Relaxed structures from a DFT study of C on O's site next to S on O's site in HfO2 (P21/c); at a 4-fold site of O and a 3-fold site of O

They can include metastable forms, forms that only their symmetry keeps from distorting, and reference structures, such as a clean host or a free molecule. Many lattices were held, and may come from another functional. Learned potentials proposed many of the starting structures, and made any amorphous part.

A supercell with the defect (1 C, 32 Hf, 62 O and 1 S atoms, charge -2), relaxed in r2SCAN:
96
Lattice="1.7293 0 -10.4475 9.3624 0 5.2101 -5.1136 -10.3633 0.0068" pbc="T T T"
O -1.363 -8.54 -9.618
Hf 0.391 -2.363 -9.381
Hf -2.462 -10.162 -8.947
O -0.761 -6.029 -8.679
O 1.114 -8.969 -7.993
O 0.958 -3.858 -7.946
O 1.532 -1.351 -7.848
O 1.514 -6.54 -7.75
O -1.696 -9.503 -7.042
O 3.201 -4.59 -6.947
Hf -0.046 -5.434 -6.755
Hf 5.054 -5.395 -6.756
Hf 5.239 -0.016 -6.838
S 4.176 -2.118 -6.599
Hf 2.239 -7.95 -6.306
Hf 1.921 -2.829 -6.291
Hf 7.256 -2.789 -6.31
O 3.992 -6.995 -6.059
O -1.191 -6.936 -6.04
O 0.657 -9.057 -5.336
O 5.74 -9.132 -5.331
O 0.507 -4.047 -5.283
O 5.772 -4.007 -5.293
C 1.115 -1.265 -5.16
O 1.141 -6.467 -5.115
O 6.23 -6.463 -5.116
O 6.234 -1.212 -5.104
O -2.175 -8.642 -4.419
O 2.95 -8.634 -4.396
O 2.923 -3.478 -4.408
O 8.015 -3.435 -4.415
Hf -0.426 -2.327 -4.157
Hf -0.466 -7.556 -4.13
Hf 4.688 -7.577 -4.121
Hf 4.649 -2.411 -4.11
Hf -3.391 -10.193 -3.738
Hf 1.768 -10.149 -3.669
Hf 1.76 -4.974 -3.695
Hf 6.87 -4.979 -3.707
O 3.517 -0.859 -3.46
O 3.498 -6.055 -3.437
O -1.625 -6.029 -3.431
O 8.574 -0.872 -3.437
O 0.17 -9.027 -2.73
O 5.342 -9.034 -2.72
O 5.279 -3.859 -2.72
O 0.205 -3.843 -2.701
O 0.678 -6.522 -2.508
O 5.8 -6.527 -2.502
O 0.663 -1.334 -2.453
O 5.785 -1.349 -2.51
O 2.472 -9.501 -1.773
O 2.482 -4.356 -1.776
O 7.583 -4.353 -1.803
O -2.631 -9.534 -1.74
Hf -0.888 -5.37 -1.536
Hf 4.224 -5.4 -1.518
Hf 4.203 -0.232 -1.533
Hf 9.38 -0.244 -1.51
Hf 1.329 -7.988 -1.094
Hf 6.439 -8.015 -1.094
Hf 1.315 -2.81 -1.086
Hf 6.421 -2.814 -1.076
O -2.055 -6.912 -0.854
O 3.074 -1.801 -0.859
O 3.052 -6.905 -0.824
O 8.06 -1.704 -0.844
O -0.238 -9.101 -0.132
O 4.84 -9.006 -0.133
O -0.26 -3.921 -0.099
O 4.812 -3.924 -0.094
O 0.242 -6.416 0.098
O 5.382 -6.413 0.095
O 0.253 -1.257 0.081
O 5.343 -1.255 0.092
O 2.06 -8.589 0.825
O 7.142 -3.457 0.793
O 2.018 -3.397 0.876
Hf -1.328 -7.537 1.04
Hf 3.815 -7.553 1.077
Hf 3.761 -2.345 1.12
Hf 0.924 -10.154 1.483
Hf 6.002 -4.942 1.515
Hf 0.886 -4.972 1.557
O 2.779 -0.613 1.552
O 2.643 -6 1.751
O 7.734 -0.833 1.788
O 4.412 -9.027 2.5
O 4.453 -3.855 2.506
O 4.921 -6.523 2.711
O 5.011 -1.29 2.681
O 1.607 -9.518 3.433
O 6.743 -4.302 3.428
Hf 8.467 -0.221 3.684
Hf 5.566 -7.996 4.115
O 7.28 -1.73 4.392

A supercell with the defect (1 C, 32 Hf, 62 O and 1 S atoms, charge -2), relaxed in HSE06:
96
Lattice="1.7293 0 -10.4475 9.3624 0 5.2101 -5.1136 -10.3633 0.0068" pbc="T T T"
O -1.351 -8.558 -9.635
Hf 0.388 -2.363 -9.382
Hf -2.462 -10.16 -8.948
O -0.771 -6.046 -8.663
O 1.121 -8.972 -8
O 0.967 -3.859 -7.95
O 1.524 -1.35 -7.845
O 1.505 -6.537 -7.74
O -1.69 -9.487 -7.056
O 3.214 -4.575 -6.965
Hf -0.051 -5.434 -6.755
Hf 5.052 -5.397 -6.757
Hf 5.235 -0.012 -6.845
S 4.177 -2.113 -6.583
Hf 2.243 -7.95 -6.304
Hf 1.92 -2.827 -6.29
Hf 7.258 -2.787 -6.308
O 3.979 -6.975 -6.04
O -1.201 -6.92 -6.024
O 0.667 -9.058 -5.347
O 5.75 -9.13 -5.339
O 0.517 -4.049 -5.29
O 5.783 -4.009 -5.3
C 1.108 -1.268 -5.159
O 1.132 -6.471 -5.106
O 6.221 -6.467 -5.107
O 6.225 -1.217 -5.094
O -2.166 -8.656 -4.436
O 2.961 -8.652 -4.413
O 2.928 -3.491 -4.419
O 8.027 -3.452 -4.433
Hf -0.429 -2.325 -4.158
Hf -0.47 -7.556 -4.131
Hf 4.683 -7.575 -4.12
Hf 4.643 -2.413 -4.107
Hf -3.387 -10.196 -3.742
Hf 1.774 -10.151 -3.67
Hf 1.763 -4.973 -3.693
Hf 6.873 -4.978 -3.709
O 3.488 -6.07 -3.42
O -1.634 -6.044 -3.416
O 3.508 -0.874 -3.448
O 8.563 -0.891 -3.418
O 0.181 -9.029 -2.741
O 5.351 -9.034 -2.727
O 5.288 -3.862 -2.728
O 0.214 -3.845 -2.706
O 0.666 -6.521 -2.499
O 5.789 -6.524 -2.494
O 5.774 -1.348 -2.502
O 0.654 -1.333 -2.447
O -2.619 -9.519 -1.756
O 2.481 -9.484 -1.791
O 2.491 -4.342 -1.789
O 7.592 -4.337 -1.821
Hf -0.892 -5.37 -1.536
Hf 4.22 -5.401 -1.517
Hf 4.2 -0.232 -1.535
Hf 9.377 -0.248 -1.507
Hf 1.335 -7.99 -1.095
Hf 6.442 -8.014 -1.094
Hf 1.317 -2.809 -1.086
Hf 6.425 -2.814 -1.075
O -2.064 -6.896 -0.837
O 3.044 -6.891 -0.809
O 3.065 -1.786 -0.846
O 8.047 -1.686 -0.823
O -0.227 -9.1 -0.14
O 4.849 -9.004 -0.141
O -0.251 -3.918 -0.107
O 4.823 -3.922 -0.101
O 0.231 -6.417 0.107
O 5.371 -6.413 0.103
O 0.243 -1.257 0.086
O 5.333 -1.255 0.099
O 2.071 -8.605 0.806
O 7.151 -3.474 0.777
O 2.026 -3.409 0.864
Hf -1.33 -7.535 1.04
Hf 3.813 -7.554 1.076
Hf 3.758 -2.341 1.118
Hf 0.93 -10.154 1.483
Hf 6.005 -4.939 1.517
Hf 0.892 -4.971 1.56
O 2.768 -0.627 1.571
O 2.634 -6.018 1.766
O 7.727 -0.845 1.803
O 4.424 -9.029 2.492
O 4.46 -3.852 2.5
O 4.911 -6.522 2.719
O 5.005 -1.284 2.687
O 1.62 -9.498 3.414
O 6.751 -4.286 3.412
Hf 8.464 -0.22 3.682
Hf 5.571 -7.998 4.115
O 7.27 -1.711 4.41

A supercell with the defect (1 C, 32 Hf, 62 O and 1 S atoms, charge -2), relaxed in PBEsol:
96
Lattice="1.7293 0 -10.4475 9.3624 0 5.2101 -5.1136 -10.3633 0.0068" pbc="T T T"
O -1.362 -8.543 -9.62
Hf 0.39 -2.36 -9.382
Hf -2.465 -10.159 -8.946
O -0.763 -6.03 -8.677
O 1.113 -8.969 -7.991
O 0.957 -3.859 -7.948
O 1.513 -6.542 -7.751
O 1.535 -1.352 -7.847
O -1.695 -9.509 -7.038
O 3.202 -4.587 -6.95
Hf -0.042 -5.438 -6.754
Hf 5.055 -5.4 -6.756
Hf 5.243 -0.023 -6.835
S 4.187 -2.134 -6.611
Hf 2.236 -7.955 -6.306
Hf 1.923 -2.834 -6.296
Hf 7.248 -2.794 -6.312
O 3.989 -6.993 -6.055
O -1.193 -6.936 -6.039
O 0.658 -9.057 -5.331
O 5.74 -9.133 -5.329
O 0.507 -4.045 -5.281
O 5.771 -4.009 -5.292
C 1.123 -1.265 -5.161
O 1.14 -6.464 -5.117
O 6.229 -6.462 -5.118
O 6.226 -1.208 -5.108
O -2.172 -8.643 -4.42
O 2.953 -8.634 -4.397
O 2.928 -3.476 -4.417
O 8.013 -3.434 -4.417
Hf -0.42 -2.322 -4.16
Hf -0.463 -7.55 -4.13
Hf 4.69 -7.571 -4.12
Hf 4.65 -2.406 -4.114
Hf -3.394 -10.185 -3.736
Hf 1.766 -10.142 -3.668
Hf 1.759 -4.967 -3.697
Hf 6.868 -4.975 -3.706
O 3.512 -0.86 -3.459
O 3.497 -6.055 -3.435
O -1.627 -6.029 -3.43
O 8.572 -0.874 -3.433
O 0.171 -9.025 -2.727
O 5.343 -9.035 -2.718
O 5.28 -3.857 -2.72
O 0.206 -3.842 -2.701
O 0.678 -6.521 -2.51
O 5.8 -6.528 -2.502
O 0.662 -1.334 -2.456
O 5.785 -1.348 -2.512
O 2.476 -9.5 -1.774
O 2.487 -4.352 -1.781
O 7.587 -4.351 -1.805
O -2.629 -9.534 -1.744
Hf -0.887 -5.374 -1.537
Hf 4.227 -5.404 -1.518
Hf 4.205 -0.238 -1.533
Hf 9.384 -0.249 -1.509
Hf 1.327 -7.992 -1.095
Hf 6.438 -8.022 -1.093
Hf 1.312 -2.814 -1.087
Hf 6.42 -2.817 -1.077
O -2.059 -6.911 -0.853
O 3.069 -1.797 -0.852
O 3.05 -6.903 -0.822
O 8.058 -1.696 -0.838
O -0.239 -9.103 -0.13
O 4.839 -9.011 -0.13
O -0.261 -3.921 -0.1
O 4.814 -3.924 -0.093
O 0.24 -6.415 0.096
O 5.382 -6.414 0.093
O 0.25 -1.256 0.08
O 5.342 -1.255 0.091
O 2.061 -8.588 0.823
O 7.149 -3.458 0.79
O 2.018 -3.399 0.873
Hf -1.327 -7.534 1.04
Hf 3.817 -7.548 1.078
Hf 3.76 -2.34 1.124
Hf 0.923 -10.15 1.481
Hf 6.001 -4.936 1.513
Hf 0.883 -4.968 1.555
O 2.777 -0.613 1.562
O 2.639 -6.001 1.753
O 7.734 -0.831 1.788
O 4.411 -9.027 2.503
O 4.452 -3.857 2.506
O 4.919 -6.523 2.709
O 5.014 -1.292 2.68
O 1.608 -9.519 3.431
O 6.744 -4.3 3.425
Hf 8.467 -0.226 3.684
Hf 5.563 -8.001 4.114
O 7.274 -1.728 4.394

A supercell with the defect (1 C, 32 Hf, 62 O and 1 S atoms, charge -2), relaxed in RPBE:
96
Lattice="1.7293 0 -10.4475 9.3624 0 5.2101 -5.1136 -10.3633 0.0068" pbc="T T T"
O -1.392 -8.502 -9.575
Hf 0.39 -2.363 -9.382
Hf -2.459 -10.169 -8.942
O -0.734 -5.985 -8.719
O 1.098 -8.965 -7.978
O 0.943 -3.851 -7.939
O 1.525 -6.546 -7.763
O 1.549 -1.354 -7.85
O -1.718 -9.554 -7
O 3.176 -4.62 -6.912
Hf -0.04 -5.432 -6.756
Hf 5.052 -5.39 -6.757
Hf 5.238 -0.028 -6.825
S 4.194 -2.154 -6.644
Hf 2.237 -7.95 -6.306
Hf 1.926 -2.822 -6.289
Hf 7.251 -2.793 -6.312
O -1.165 -6.976 -6.08
O 4.023 -7.039 -6.103
O 0.645 -9.062 -5.317
O 5.727 -9.141 -5.318
O 0.493 -4.044 -5.275
O 5.754 -4.008 -5.282
C 1.13 -1.258 -5.163
O 1.154 -6.458 -5.128
O 6.241 -6.452 -5.13
O 6.234 -1.203 -5.121
O -2.196 -8.608 -4.385
O 2.928 -8.593 -4.36
O 2.913 -3.447 -4.389
O 7.984 -3.393 -4.377
Hf -0.417 -2.324 -4.161
Hf -0.461 -7.556 -4.131
Hf 4.695 -7.578 -4.124
Hf 4.651 -2.403 -4.122
Hf -3.398 -10.191 -3.736
Hf 1.764 -10.144 -3.665
Hf 1.76 -4.972 -3.699
Hf 6.866 -4.978 -3.703
O -1.6 -5.995 -3.466
O 3.523 -6.021 -3.474
O 3.535 -0.825 -3.492
O 8.6 -0.829 -3.477
O 0.153 -9.02 -2.715
O 5.331 -9.033 -2.71
O 0.192 -3.837 -2.696
O 5.264 -3.849 -2.712
O 0.696 -6.525 -2.519
O 5.816 -6.532 -2.511
O 0.676 -1.336 -2.463
O 5.8 -1.35 -2.523
O 2.464 -4.386 -1.752
O 7.559 -4.391 -1.767
O -2.657 -9.569 -1.702
O 2.451 -9.537 -1.734
Hf -0.884 -5.373 -1.537
Hf 4.229 -5.4 -1.521
Hf 4.203 -0.232 -1.532
Hf 9.387 -0.243 -1.508
Hf 1.325 -7.987 -1.091
Hf 6.437 -8.019 -1.092
Hf 1.312 -2.812 -1.087
Hf 6.416 -2.814 -1.077
O -2.033 -6.952 -0.89
O 3.073 -6.936 -0.855
O 3.094 -1.834 -0.888
O 8.09 -1.742 -0.887
O -0.253 -9.104 -0.12
O 4.825 -9.015 -0.121
O -0.276 -3.926 -0.09
O 4.797 -3.931 -0.084
O 0.256 -6.411 0.088
O 5.4 -6.413 0.083
O 0.265 -1.256 0.074
O 5.358 -1.252 0.082
O 7.123 -3.418 0.827
O 2.033 -8.548 0.866
O 1.997 -3.372 0.898
Hf -1.328 -7.54 1.039
Hf 3.815 -7.548 1.081
Hf 3.76 -2.349 1.124
Hf 0.917 -10.152 1.484
Hf 6.003 -4.943 1.513
O 2.802 -0.585 1.52
Hf 0.879 -4.97 1.557
O 2.662 -5.958 1.719
O 7.754 -0.798 1.753
O 4.393 -9.022 2.512
O 4.448 -3.862 2.51
O 4.935 -6.526 2.701
O 5.024 -1.303 2.673
O 1.578 -9.561 3.472
O 6.723 -4.339 3.464
Hf 8.467 -0.222 3.684
Hf 5.559 -7.996 4.117
O 7.3 -1.769 4.357
